Relaxed structures from a DFT study of the etch step *HfCl2 + *O + HF(g) + HF(g) → *HfCl2-F + *O-H + HF(g) (HF splitting its H-F bond over HfCl2 and O, with a second HF as the proton's relay) on chlorinated monoclinic HfO2(-111), with 2.3 terminal Cl and 6.9 bridging Cl per nm²

They can include metastable forms and reference structures, such as a clean host or a free molecule. Learned potentials proposed many of the starting structures, and made any amorphous part.

A slab (Cl24F2H2Hf36O60), relaxed in r2SCAN+rVV10 with the first 42 atoms held:
124
Lattice="11.8704 0 0 -4.9449 11.0328 0 0 0 27.5" pbc="T T F"
Cl 4.511 2.11 6
Cl -1.092 5.788 6.001
Cl 5.171 9.465 6
Cl -0.351 2.509 6.469
Cl 5.913 6.187 6.468
Cl 0.31 9.863 6.469
Cl 7.944 3.608 6.684
Cl 2.34 7.286 6.684
Cl -3.265 10.963 6.684
Cl 7.888 0.628 6.99
Cl 2.283 4.305 6.99
Cl -3.322 7.982 6.99
O 10.39 0.469 8.192
Hf 9.594 2.335 8.177
O 4.785 4.146 8.191
Hf 3.989 6.012 8.177
O -0.821 7.824 8.192
Hf -1.616 9.69 8.177
Hf 3.752 2.41 8.281
Hf -1.853 6.087 8.281
Hf 4.413 9.765 8.281
O 4.139 0.48 8.472
O -1.466 4.158 8.473
O 4.799 7.835 8.473
Hf 6.124 0.074 8.667
Hf 0.519 3.752 8.666
Hf 6.784 7.429 8.666
O 1.78 2.051 8.759
O 8.045 5.729 8.76
O 2.44 9.406 8.759
Hf 0.452 0.42 8.874
Hf 6.717 4.098 8.874
Hf 1.112 7.775 8.874
O 5.896 2.092 9.122
O 0.29 5.77 9.121
O 6.556 9.447 9.121
O -0.585 2.196 9.509
O 5.681 5.873 9.509
O 0.076 9.551 9.509
O 8.383 2.891 9.671
O 2.777 6.569 9.671
O -2.828 10.246 9.671
O 3.762 2.921 10.39
O -1.847 6.6 10.388
O 4.42 10.276 10.386
O 6.624 0.191 10.747
O 1.02 3.867 10.746
O 7.282 7.545 10.748
O 0.23 0.29 10.985
O 6.494 3.966 10.985
O 0.889 7.644 10.986
Hf 5.444 2.028 11.277
Hf -0.17 5.713 11.283
Hf 6.1 9.387 11.282
O 4.193 0.411 11.449
O -1.412 4.087 11.448
O 4.851 7.763 11.45
Hf -0.273 2.314 11.624
Hf 5.992 5.992 11.623
Hf 0.385 9.673 11.629
Hf 8.529 3.48 11.665
Hf 2.922 7.155 11.667
Hf -2.682 10.834 11.669
O 9.673 1.692 11.828
O 4.066 5.364 11.833
O -1.537 9.048 11.829
Hf 8.431 0.06 11.979
Hf 2.816 3.738 11.975
Hf -2.781 7.42 11.982
O 1.756 1.82 12.296
O 8.02 5.5 12.294
O 2.412 9.175 12.296
O 7.24 1.911 12.511
O 1.631 5.583 12.515
O -3.969 9.266 12.512
O 4.497 2.837 12.886
O -1.11 6.521 12.882
O 5.156 10.196 12.879
O -0.117 2.908 13.642
O 6.138 6.577 13.645
O 8.851 3.591 13.746
O 0.529 10.265 13.651
O 3.242 7.255 13.75
O -2.359 10.948 13.753
O 7.978 0.004 14.141
O 2.378 3.675 14.142
O -3.235 7.358 14.145
Hf 1.548 1.671 14.417
Hf 7.818 5.359 14.411
Hf 2.203 9.035 14.414
O 0.203 0.059 14.494
O 6.476 3.741 14.486
O 0.868 7.41 14.503
Hf 7.741 2.024 14.563
Hf 2.125 5.7 14.566
Hf -3.477 9.382 14.574
O 9.723 1.624 14.802
O 4.107 5.29 14.837
O -1.49 8.979 14.806
Hf 4.509 3.359 14.947
Hf -1.104 7.05 14.995
Hf 5.159 10.724 14.988
O 3.46 1.632 15.148
Hf -1.35 3.445 15.136
O -2.137 5.308 15.115
Hf 4.909 7.121 15.139
O 4.121 8.983 15.104
Hf -0.694 10.795 15.171
Cl 5.992 1.491 16.245
Cl 0.388 5.142 16.266
Cl 6.634 8.811 16.256
Cl 0.311 2.166 16.607
Cl 6.579 5.836 16.608
Cl 1.003 9.535 16.595
Cl 8.59 3.26 16.803
Cl 2.983 6.946 16.812
Cl -2.674 10.595 16.777
Cl 3.756 3.692 17.311
Cl -1.807 7.348 17.287
Cl 4.443 11.022 17.279
F 4.561 0.283 18.645
H 4.998 3.037 18.719
H 4.958 1.049 19.024
F 5.547 2.543 19.32

A slab (Cl24F2H2Hf36O60), relaxed in r2SCAN+rVV10 with the first 42 atoms held:
124
Lattice="11.8704 0 0 -4.9449 11.0328 0 0 0 27.5" pbc="T T F"
Cl 4.511 2.11 6
Cl -1.092 5.788 6.001
Cl 5.171 9.465 6
Cl -0.351 2.509 6.469
Cl 5.913 6.187 6.468
Cl 0.31 9.863 6.469
Cl 7.944 3.608 6.684
Cl 2.34 7.286 6.684
Cl -3.265 10.963 6.684
Cl 7.888 0.628 6.99
Cl 2.283 4.305 6.99
Cl -3.322 7.982 6.99
O 10.39 0.469 8.192
Hf 9.594 2.335 8.177
O 4.785 4.146 8.191
Hf 3.989 6.012 8.177
O -0.821 7.824 8.192
Hf -1.616 9.69 8.177
Hf 3.752 2.41 8.281
Hf -1.853 6.087 8.281
Hf 4.413 9.765 8.281
O 4.139 0.48 8.472
O -1.466 4.158 8.473
O 4.799 7.835 8.473
Hf 6.124 0.074 8.667
Hf 0.519 3.752 8.666
Hf 6.784 7.429 8.666
O 1.78 2.051 8.759
O 8.045 5.729 8.76
O 2.44 9.406 8.759
Hf 0.452 0.42 8.874
Hf 6.717 4.098 8.874
Hf 1.112 7.775 8.874
O 5.896 2.092 9.122
O 0.29 5.77 9.121
O 6.556 9.447 9.121
O -0.585 2.196 9.509
O 5.681 5.873 9.509
O 0.076 9.551 9.509
O 8.383 2.891 9.671
O 2.777 6.569 9.671
O -2.828 10.246 9.671
O 3.761 2.92 10.389
O -1.845 6.598 10.389
O 4.418 10.277 10.387
O 6.624 0.191 10.747
O 1.019 3.868 10.746
O 7.284 7.545 10.746
O 0.23 0.29 10.985
O 6.495 3.966 10.986
O 0.889 7.644 10.986
Hf 5.443 2.03 11.281
Hf -0.166 5.709 11.281
Hf 6.096 9.389 11.283
O 4.193 0.41 11.452
O -1.412 4.088 11.453
O 4.852 7.763 11.451
Hf -0.273 2.314 11.624
Hf 5.992 5.992 11.623
Hf 0.387 9.67 11.624
Hf 8.527 3.477 11.669
Hf 2.922 7.155 11.668
Hf -2.682 10.832 11.668
O 9.672 1.693 11.824
O 4.066 5.367 11.83
O -1.538 9.045 11.832
Hf 8.43 0.064 11.984
Hf 2.82 3.739 11.978
Hf -2.787 7.419 11.978
O 1.758 1.818 12.296
O 8.02 5.499 12.295
O 2.415 9.175 12.295
O 7.239 1.908 12.518
O 1.632 5.585 12.516
O -3.973 9.264 12.514
O 4.499 2.846 12.884
O -1.107 6.523 12.885
O 5.156 10.201 12.88
O -0.117 2.904 13.64
O 6.143 6.58 13.643
O 0.531 10.256 13.643
O 8.845 3.589 13.749
O -2.361 10.934 13.75
O 3.243 7.257 13.75
O 7.971 0.001 14.148
O 2.374 3.679 14.141
O -3.231 7.359 14.141
Hf 1.547 1.673 14.413
Hf 7.812 5.354 14.414
Hf 2.211 9.034 14.413
O 0.208 0.057 14.501
O 6.475 3.736 14.495
O 0.869 7.413 14.5
Hf 7.737 2.022 14.582
Hf 2.13 5.698 14.572
Hf -3.477 9.38 14.573
O 9.723 1.622 14.784
O 4.114 5.294 14.823
O -1.493 8.974 14.839
Hf 4.506 3.363 14.964
Hf -1.099 7.044 14.966
Hf 5.162 10.726 14.994
O 3.468 1.628 15.104
Hf -1.355 3.444 15.135
O -2.14 5.312 15.115
Hf 4.915 7.12 15.141
O 4.131 8.982 15.103
Hf -0.687 10.799 15.148
Cl 5.972 1.493 16.275
Cl 0.376 5.156 16.264
Cl 6.648 8.817 16.267
Cl 0.308 2.173 16.601
Cl 6.572 5.833 16.607
Cl 0.998 9.539 16.596
Cl 8.597 3.256 16.791
Cl 2.982 6.947 16.806
Cl -2.642 10.632 16.793
Cl 3.675 3.654 17.277
Cl -1.863 7.307 17.301
Cl 4.438 11.03 17.273
H 5.396 3.528 18.547
H -1.126 8.833 18.656
F 6.265 3.416 18.873
F -0.768 9.545 19.143

A slab (Cl24F2H2Hf36O60), relaxed in r2SCAN+rVV10 with the first 42 atoms held:
124
Lattice="11.8704 0 0 -4.9449 11.0328 0 0 0 27.5" pbc="T T F"
Cl 4.511 2.11 6
Cl -1.092 5.788 6.001
Cl 5.171 9.465 6
Cl -0.351 2.509 6.469
Cl 5.913 6.187 6.468
Cl 0.31 9.863 6.469
Cl 7.944 3.608 6.684
Cl 2.34 7.286 6.684
Cl -3.265 10.963 6.684
Cl 7.888 0.628 6.99
Cl 2.283 4.305 6.99
Cl -3.322 7.982 6.99
O 10.39 0.469 8.192
Hf 9.594 2.335 8.177
O 4.785 4.146 8.191
Hf 3.989 6.012 8.177
O -0.821 7.824 8.192
Hf -1.616 9.69 8.177
Hf 3.752 2.41 8.281
Hf -1.853 6.087 8.281
Hf 4.413 9.765 8.281
O 4.139 0.48 8.472
O -1.466 4.158 8.473
O 4.799 7.835 8.473
Hf 6.124 0.074 8.667
Hf 0.519 3.752 8.666
Hf 6.784 7.429 8.666
O 1.78 2.051 8.759
O 8.045 5.729 8.76
O 2.44 9.406 8.759
Hf 0.452 0.42 8.874
Hf 6.717 4.098 8.874
Hf 1.112 7.775 8.874
O 5.896 2.092 9.122
O 0.29 5.77 9.121
O 6.556 9.447 9.121
O -0.585 2.196 9.509
O 5.681 5.873 9.509
O 0.076 9.551 9.509
O 8.383 2.891 9.671
O 2.777 6.569 9.671
O -2.828 10.246 9.671
O 3.763 2.921 10.387
O -1.847 6.6 10.388
O 4.42 10.275 10.388
O 6.624 0.19 10.746
O 1.018 3.869 10.746
O 7.285 7.545 10.748
O 0.229 0.288 10.986
O 6.494 3.966 10.986
O 0.89 7.646 10.984
Hf 5.445 2.028 11.279
Hf -0.171 5.712 11.282
Hf 6.1 9.388 11.284
O 4.192 0.411 11.449
O -1.414 4.087 11.449
O 4.854 7.763 11.449
Hf -0.277 2.317 11.627
Hf 5.994 5.992 11.626
Hf 0.387 9.67 11.623
Hf 8.527 3.478 11.671
Hf 2.925 7.158 11.664
Hf -2.683 10.832 11.666
O 9.672 1.691 11.829
O 4.067 5.366 11.835
O -1.538 9.047 11.826
Hf 8.431 0.062 11.982
Hf 2.817 3.74 11.97
Hf -2.781 7.416 11.984
O 1.752 1.823 12.289
O 8.02 5.498 12.299
O 2.416 9.175 12.295
O 7.239 1.908 12.512
O 1.633 5.59 12.506
O -3.97 9.262 12.518
O 4.496 2.837 12.884
O -1.11 6.519 12.882
O 5.158 10.197 12.883
O 6.136 6.574 13.649
O 0.541 10.269 13.639
O -0.13 2.906 13.651
O 3.251 7.261 13.748
O -2.366 10.945 13.749
O 8.85 3.586 13.752
O 7.98 0.003 14.146
O 2.378 3.683 14.13
O -3.236 7.352 14.15
Hf 1.54 1.678 14.405
Hf 7.817 5.35 14.419
Hf 2.21 9.036 14.412
O 0.21 0.054 14.508
O 6.466 3.736 14.486
O 0.872 7.424 14.495
Hf 7.738 2.023 14.574
Hf 2.128 5.708 14.551
Hf -3.476 9.375 14.573
O 9.725 1.622 14.811
O 4.106 5.293 14.847
O -1.49 8.978 14.791
Hf 4.499 3.362 14.95
Hf -1.102 7.047 14.994
Hf 5.162 10.723 14.996
O 3.45 1.634 15.129
O -2.137 5.304 15.124
Hf 4.914 7.12 15.147
O 4.125 8.982 15.119
Hf -0.697 10.8 15.133
Hf -1.353 3.441 15.169
Cl 0.399 5.149 16.229
Cl 5.968 1.475 16.252
Cl 6.648 8.819 16.269
Cl 0.35 2.163 16.599
Cl 6.577 5.84 16.612
Cl 0.976 9.531 16.6
Cl 8.539 3.249 16.777
Cl 2.98 6.942 16.817
Cl -2.61 10.596 16.813
Cl 3.802 3.636 17.333
Cl -1.797 7.35 17.281
Cl 4.45 11.026 17.286
H 2.209 4.148 18.545
F -1.002 4.036 18.603
H -0.112 4.159 18.876
F 1.524 4.419 19.138

A slab (Cl24FHHf36O60), relaxed in r2SCAN+rVV10 with the first 42 atoms held:
122
Lattice="11.8704 0 0 -4.9449 11.0328 0 0 0 27.5" pbc="T T F"
Cl 4.511 2.11 6
Cl -1.092 5.788 6.001
Cl 5.171 9.465 6
Cl -0.351 2.509 6.469
Cl 5.913 6.187 6.468
Cl 0.31 9.863 6.469
Cl 7.944 3.608 6.684
Cl 2.34 7.286 6.684
Cl -3.265 10.963 6.684
Cl 7.888 0.628 6.99
Cl 2.283 4.305 6.99
Cl -3.322 7.982 6.99
O 10.39 0.469 8.192
Hf 9.594 2.335 8.177
O 4.785 4.146 8.191
Hf 3.989 6.012 8.177
O -0.821 7.824 8.192
Hf -1.616 9.69 8.177
Hf 3.752 2.41 8.281
Hf -1.853 6.087 8.281
Hf 4.413 9.765 8.281
O 4.139 0.48 8.472
O -1.466 4.158 8.473
O 4.799 7.835 8.473
Hf 6.124 0.074 8.667
Hf 0.519 3.752 8.666
Hf 6.784 7.429 8.666
O 1.78 2.051 8.759
O 8.045 5.729 8.76
O 2.44 9.406 8.759
Hf 0.452 0.42 8.874
Hf 6.717 4.098 8.874
Hf 1.112 7.775 8.874
O 5.896 2.092 9.122
O 0.29 5.77 9.121
O 6.556 9.447 9.121
O -0.585 2.196 9.509
O 5.681 5.873 9.509
O 0.076 9.551 9.509
O 8.383 2.891 9.671
O 2.777 6.569 9.671
O -2.828 10.246 9.671
O 3.751 2.89 10.392
O -1.855 6.605 10.388
O 4.415 10.259 10.396
O 6.639 0.167 10.737
O 1.004 3.864 10.75
O 7.279 7.556 10.756
O 0.234 0.296 10.982
O 6.494 3.959 10.979
O 0.888 7.649 10.98
Hf 5.467 1.993 11.209
Hf -0.178 5.717 11.285
Hf 6.098 9.394 11.281
O 4.211 0.409 11.459
O -1.424 4.088 11.475
O 4.858 7.76 11.489
Hf -0.279 2.304 11.641
Hf 5.989 5.992 11.617
Hf 0.391 9.654 11.641
Hf 8.521 3.472 11.67
Hf 2.916 7.136 11.683
Hf -2.678 10.856 11.672
O 9.648 1.69 11.818
O 4.07 5.35 11.829
O -1.536 9.064 11.838
Hf 8.427 0.049 12.004
Hf 2.782 3.764 11.979
Hf -2.791 7.434 11.99
O 1.768 1.828 12.3
O 8.003 5.5 12.3
O 2.427 9.129 12.335
O 7.198 1.891 12.521
O 1.63 5.603 12.487
O -3.949 9.309 12.517
O 4.551 2.871 12.821
O -1.12 6.548 12.873
O 5.179 10.232 12.872
H 5.16 3.307 13.467
O -0.168 2.86 13.64
O 6.08 6.472 13.668
O 0.558 10.253 13.651
O 2.641 0.016 13.786
O 8.735 3.564 13.757
O 3.268 7.135 13.789
O 2.228 3.708 14.046
O -3.283 7.381 14.129
O 3.016 10.995 14.143
Hf 7.762 5.33 14.419
O 0.24 0.1 14.484
Hf 1.628 1.755 14.459
O 0.871 7.369 14.472
Hf 2.216 8.974 14.451
Hf 7.664 1.982 14.592
Hf 2.131 5.63 14.625
Hf -3.465 9.426 14.577
O 6.338 3.653 14.651
O 9.657 1.613 14.781
O -1.497 9.019 14.782
O -2.171 5.317 15.03
Hf -1.126 7.07 14.968
O 4.181 8.948 15.009
Hf 5.183 10.73 14.969
Hf -1.406 3.437 15.104
O 4.091 5.166 15.144
Hf -0.664 10.864 15.127
O 3.629 1.812 15.225
Hf 4.897 7.063 15.174
Hf 4.638 3.435 16.059
Cl 0.275 5.19 16.258
Cl 6.646 8.886 16.257
Cl 6.117 1.208 16.402
Cl 0.171 2.137 16.584
Cl 6.682 5.959 16.621
Cl 0.828 9.374 16.598
Cl 8.575 3.275 16.794
Cl 2.93 7.077 16.821
Cl -2.613 10.729 16.78
Cl -1.981 7.37 17.226
Cl 4.345 10.961 17.239
Cl 2.785 3.712 17.539
F 5.664 3.588 17.65

A slab (Cl24FHHf36O60), relaxed in r2SCAN+rVV10 with the first 42 atoms held:
122
Lattice="11.8704 0 0 -4.9449 11.0328 0 0 0 27.5" pbc="T T F"
Cl 4.511 2.11 6
Cl -1.092 5.788 6.001
Cl 5.171 9.465 6
Cl -0.351 2.509 6.469
Cl 5.913 6.187 6.468
Cl 0.31 9.863 6.469
Cl 7.944 3.608 6.684
Cl 2.34 7.286 6.684
Cl -3.265 10.963 6.684
Cl 7.888 0.628 6.99
Cl 2.283 4.305 6.99
Cl -3.322 7.982 6.99
O 10.39 0.469 8.192
Hf 9.594 2.335 8.177
O 4.785 4.146 8.191
Hf 3.989 6.012 8.177
O -0.821 7.824 8.192
Hf -1.616 9.69 8.177
Hf 3.752 2.41 8.281
Hf -1.853 6.087 8.281
Hf 4.413 9.765 8.281
O 4.139 0.48 8.472
O -1.466 4.158 8.473
O 4.799 7.835 8.473
Hf 6.124 0.074 8.667
Hf 0.519 3.752 8.666
Hf 6.784 7.429 8.666
O 1.78 2.051 8.759
O 8.045 5.729 8.76
O 2.44 9.406 8.759
Hf 0.452 0.42 8.874
Hf 6.717 4.098 8.874
Hf 1.112 7.775 8.874
O 5.896 2.092 9.122
O 0.29 5.77 9.121
O 6.556 9.447 9.121
O -0.585 2.196 9.509
O 5.681 5.873 9.509
O 0.076 9.551 9.509
O 8.383 2.891 9.671
O 2.777 6.569 9.671
O -2.828 10.246 9.671
O 3.74 2.904 10.371
O -1.846 6.601 10.387
O 4.418 10.261 10.392
O 6.637 0.16 10.75
O 0.999 3.863 10.754
O 7.284 7.557 10.754
O 0.232 0.294 10.981
O 6.506 3.969 10.984
O 0.89 7.645 10.983
Hf 5.423 2.025 11.263
Hf -0.159 5.704 11.284
Hf 6.102 9.394 11.279
O 4.2 0.399 11.454
O -1.429 4.094 11.487
O 4.861 7.766 11.488
Hf -0.27 2.314 11.625
Hf 5.993 5.995 11.611
Hf 0.397 9.66 11.634
Hf 8.522 3.465 11.667
Hf 2.92 7.131 11.676
Hf -2.679 10.85 11.667
O 9.651 1.69 11.813
O 4.075 5.368 11.818
O -1.536 9.062 11.834
Hf 8.425 0.05 11.985
Hf 2.86 3.729 12.015
Hf -2.773 7.432 11.973
O 1.754 1.821 12.309
O 8.012 5.508 12.299
O 2.429 9.126 12.341
O 7.211 1.885 12.533
O 1.638 5.594 12.502
O -3.952 9.298 12.522
O 4.549 2.89 12.82
O -1.114 6.548 12.875
O 5.176 10.229 12.873
O -0.181 2.862 13.639
O 6.07 6.46 13.673
O 0.554 10.253 13.655
O 2.626 0.002 13.787
H 5.589 3.45 13.776
O 8.703 3.57 13.773
O 3.272 7.13 13.792
O 2.215 3.695 14.1
O -3.285 7.366 14.133
O 3.019 10.984 14.145
Hf 1.596 1.742 14.445
Hf 7.805 5.384 14.401
Hf 2.215 8.972 14.446
O 0.228 0.084 14.492
O 0.87 7.374 14.473
Hf 7.674 1.938 14.583
O 6.238 3.627 14.564
Hf 2.109 5.635 14.602
Hf -3.477 9.418 14.576
O 9.658 1.605 14.766
O -1.507 9.006 14.772
O -2.144 5.314 15.026
Hf -1.109 7.07 14.968
O 4.177 8.939 15.014
Hf 5.177 10.715 14.962
Hf -1.408 3.428 15.097
Hf -0.683 10.849 15.122
O 4.054 5.16 15.19
Hf 4.885 7.053 15.18
O 3.554 1.776 15.267
Hf 4.481 3.414 16.092
Cl 0.293 5.175 16.264
Cl 6.63 8.874 16.263
Cl 6.076 1.227 16.372
Cl 0.145 2.124 16.589
Cl 6.697 5.943 16.591
Cl 0.821 9.38 16.596
Cl 8.498 3.282 16.742
Cl 2.926 7.088 16.836
Cl -2.626 10.673 16.794
Cl -1.969 7.348 17.228
Cl 4.306 10.975 17.223
F 5.632 3.611 17.589
Cl 2.747 3.651 17.67

A slab (Cl24FHHf36O60), relaxed in r2SCAN+rVV10 with the first 42 atoms held:
122
Lattice="11.8704 0 0 -4.9449 11.0328 0 0 0 27.5" pbc="T T F"
Cl 4.511 2.11 6
Cl -1.092 5.788 6.001
Cl 5.171 9.465 6
Cl -0.351 2.509 6.469
Cl 5.913 6.187 6.468
Cl 0.31 9.863 6.469
Cl 7.944 3.608 6.684
Cl 2.34 7.286 6.684
Cl -3.265 10.963 6.684
Cl 7.888 0.628 6.99
Cl 2.283 4.305 6.99
Cl -3.322 7.982 6.99
O 10.39 0.469 8.192
Hf 9.594 2.335 8.177
O 4.785 4.146 8.191
Hf 3.989 6.012 8.177
O -0.821 7.824 8.192
Hf -1.616 9.69 8.177
Hf 3.752 2.41 8.281
Hf -1.853 6.087 8.281
Hf 4.413 9.765 8.281
O 4.139 0.48 8.472
O -1.466 4.158 8.473
O 4.799 7.835 8.473
Hf 6.124 0.074 8.667
Hf 0.519 3.752 8.666
Hf 6.784 7.429 8.666
O 1.78 2.051 8.759
O 8.045 5.729 8.76
O 2.44 9.406 8.759
Hf 0.452 0.42 8.874
Hf 6.717 4.098 8.874
Hf 1.112 7.775 8.874
O 5.896 2.092 9.122
O 0.29 5.77 9.121
O 6.556 9.447 9.121
O -0.585 2.196 9.509
O 5.681 5.873 9.509
O 0.076 9.551 9.509
O 8.383 2.891 9.671
O 2.777 6.569 9.671
O -2.828 10.246 9.671
O 3.761 2.938 10.38
O -1.856 6.59 10.377
O 4.424 10.265 10.391
O 6.622 0.199 10.748
O 1.02 3.851 10.733
O 7.269 7.541 10.742
O 0.244 0.281 10.996
O 6.494 3.957 10.982
O 0.888 7.641 10.989
Hf 5.444 2.042 11.3
Hf -0.169 5.729 11.257
Hf 6.103 9.375 11.303
O 4.189 0.426 11.472
O -1.373 4.086 11.535
O 4.845 7.762 11.511
Hf -0.252 2.282 11.632
Hf 5.996 5.986 11.61
Hf 0.39 9.678 11.608
Hf 8.542 3.469 11.669
Hf 2.904 7.117 11.703
Hf -2.687 10.811 11.693
O 9.666 1.689 11.794
O 4.069 5.369 11.785
O -1.533 9.051 11.801
Hf 2.836 3.755 11.936
Hf 8.441 0.065 11.974
Hf -2.8 7.44 11.975
O 1.806 1.811 12.336
O 8.021 5.481 12.283
O 2.419 9.169 12.29
O 7.247 1.918 12.526
O 1.629 5.54 12.52
O -3.982 9.237 12.552
O 4.476 2.925 12.887
O -1.139 6.569 12.86
O 5.172 10.23 12.886
H 0.124 4.612 13.561
O 6.111 6.502 13.641
O 0.56 10.312 13.61
O -0.165 2.602 13.65
O 8.88 3.586 13.769
O 3.144 7.214 13.798
O -2.409 10.851 13.784
O 7.983 0.005 14.145
O -3.249 7.307 14.099
F 2.225 3.644 14.179
Hf 7.797 5.339 14.407
Hf 2.201 9.059 14.387
Hf 1.479 1.528 14.454
O 6.507 3.686 14.507
O 0.04 4.927 14.47
O 0.854 7.481 14.523
Hf 7.775 1.999 14.602
O -4.729 10.984 14.647
Hf -3.424 9.252 14.73
O 3.947 5.216 14.76
Hf 1.933 5.793 14.837
O -1.414 8.937 14.778
O 9.742 1.6 14.87
O 3.501 1.657 14.942
Hf 4.575 3.363 15.016
Hf -1.129 6.931 14.971
O 4.107 8.947 15.049
Hf 5.151 10.682 15.01
Hf 4.84 7.051 15.083
Hf -0.687 10.792 15.084
Hf -1.367 3.47 15.184
O -2.291 5.292 15.328
Cl 5.972 1.468 16.287
Cl 6.526 8.739 16.274
Cl 0.438 2.486 16.614
Cl 6.437 5.712 16.577
Cl 0.972 9.534 16.597
Cl -2.638 10.811 16.771
Cl 8.613 3.156 16.875
Cl 0.277 5.848 16.919
Cl 3.109 6.945 16.899
Cl -2.484 7.651 16.993
Cl 3.631 3.606 17.243
Cl 4.418 10.954 17.301

A slab (Cl24FHHf36O60), relaxed in r2SCAN+rVV10 with the first 42 atoms held:
122
Lattice="11.8704 0 0 -4.9449 11.0328 0 0 0 27.5" pbc="T T F"
Cl 4.512 2.11 6
Cl -1.092 5.788 6.001
Cl 5.172 9.465 6
Cl -0.351 2.509 6.469
Cl 5.913 6.187 6.468
Cl 0.31 9.863 6.469
Cl 7.944 3.608 6.684
Cl 2.34 7.286 6.684
Cl -3.265 10.963 6.684
Cl 7.888 0.628 6.99
Cl 2.283 4.305 6.99
Cl -3.322 7.982 6.99
O 10.39 0.469 8.192
Hf 9.594 2.335 8.177
O 4.785 4.146 8.191
Hf 3.989 6.012 8.177
O -0.821 7.824 8.192
Hf -1.616 9.69 8.177
Hf 3.752 2.41 8.281
Hf -1.853 6.087 8.281
Hf 4.412 9.765 8.281
O 4.139 0.48 8.472
O -1.466 4.158 8.473
O 4.799 7.835 8.473
Hf 6.124 0.074 8.667
Hf 0.519 3.752 8.666
Hf 6.784 7.429 8.666
O 1.78 2.051 8.759
O 8.045 5.728 8.76
O 2.44 9.406 8.759
Hf 0.452 0.42 8.874
Hf 6.717 4.098 8.874
Hf 1.112 7.775 8.874
O 5.896 2.092 9.122
O 0.29 5.77 9.122
O 6.556 9.447 9.122
O -0.585 2.196 9.509
O 5.68 5.873 9.509
O 0.076 9.551 9.509
O 8.383 2.891 9.671
O 2.778 6.569 9.671
O -2.828 10.246 9.671
O 3.754 2.909 10.382
O -1.848 6.592 10.392
O 4.423 10.273 10.393
O 1.003 3.872 10.734
O 6.621 0.181 10.753
O 7.29 7.554 10.759
O 0.232 0.282 10.977
O 6.491 3.967 10.989
O 0.894 7.63 10.986
Hf 5.442 2.027 11.292
Hf -0.173 5.709 11.286
Hf 6.094 9.398 11.289
O 4.213 0.408 11.502
O -1.413 4.086 11.495
O 4.86 7.761 11.459
Hf -0.287 2.307 11.604
Hf 6 5.993 11.618
Hf 0.406 9.641 11.621
Hf 8.519 3.46 11.688
Hf 2.933 7.138 11.666
Hf -2.669 10.83 11.661
O 9.676 1.683 11.81
O 4.068 5.366 11.805
O -1.547 9.053 11.799
Hf 8.424 0.067 11.997
Hf 2.798 3.757 11.953
Hf -2.775 7.428 11.987
O 1.734 1.817 12.276
O 8.033 5.493 12.3
O 2.465 9.145 12.273
O 7.256 1.913 12.489
O 1.627 5.563 12.539
O -3.942 9.3 12.537
O 4.437 2.913 12.861
O -1.089 6.556 12.879
O 5.169 10.222 12.886
O 6.152 6.577 13.637
O 0.5 9.943 13.63
O -0.166 2.825 13.653
O 2.651 0.002 13.803
O 8.78 3.535 13.789
O 3.249 7.202 13.756
O 2.367 3.625 14.142
O 2.98 10.992 14.142
F 5.505 1.26 14.219
O -3.23 7.372 14.151
Hf 1.461 1.683 14.375
Hf 7.822 5.357 14.402
Hf 2.223 8.966 14.385
O 0.216 0.041 14.512
O 6.464 3.763 14.497
Hf 7.589 1.975 14.644
Hf 2.152 5.642 14.615
O 0.899 7.343 14.594
Hf -3.436 9.391 14.592
O 9.612 1.587 14.835
O 4.154 5.251 14.821
O -1.464 8.973 14.822
Hf 4.54 3.324 14.917
O -2.127 5.294 15.048
Hf -1.081 7.028 14.992
Hf 5.146 10.713 14.996
Hf -1.425 3.402 15.144
Hf 4.935 7.096 15.137
O 4.165 8.954 15.071
Hf -0.611 10.774 15.138
O 3.307 1.631 15.497
Cl 0.36 5.059 16.254
Cl 6.678 8.806 16.259
H 3.181 1.964 16.433
Cl 0.269 2.082 16.603
Cl 6.588 5.823 16.617
Cl 1.087 9.672 16.589
Cl 6.01 1.812 16.719
Cl 2.992 6.957 16.803
Cl 8.695 3.309 16.897
Cl -2.527 10.47 16.882
Cl 3.478 3.752 17.226
Cl -1.748 7.28 17.297
Cl 4.43 10.956 17.298
